Relaxed structures from a DFT study of gaseous Al(NMe3); name: (trimethylamine)aluminium

They can include metastable forms and fragments. An ion may have rearranged or come apart. Learned potentials proposed many of the starting structures.

The neutral form of Al(NMe3) (1 Al, 3 C, 9 H and 1 N atoms, doublet), relaxed in ωB97X-D3(BJ):
14
pbc="F F F"
Al -2.467 -0.513 0.177
C 0.377 -1.069 -0.842
N -0.292 -0.057 -0.016
C -0.093 1.288 -0.571
C 0.172 -0.124 1.374
H -0.039 -1.044 -1.859
H 1.467 -0.886 -0.894
H 0.188 -2.065 -0.42
H -0.513 1.33 -1.586
H -0.628 2.02 0.05
H 0.981 1.548 -0.614
H -0.03 -1.128 1.775
H -0.379 0.615 1.976
H 1.255 0.085 1.449

The cation of Al(NMe3) (1 Al, 3 C, 9 H and 1 N atoms, charge +1, singlet), relaxed in ωB97X-D3(BJ):
14
pbc="F F F"
Al -2.343 -0.467 0.027
C 0.349 -1.087 -0.84
N -0.312 -0.062 0.003
C -0.122 1.295 -0.565
C 0.183 -0.126 1.4
H -0.056 -1.045 -1.863
H 1.436 -0.911 -0.882
H 0.168 -2.088 -0.42
H -0.526 1.33 -1.588
H -0.647 2.036 0.057
H 0.948 1.554 -0.597
H 0.003 -1.13 1.813
H -0.344 0.619 2.016
H 1.263 0.084 1.437
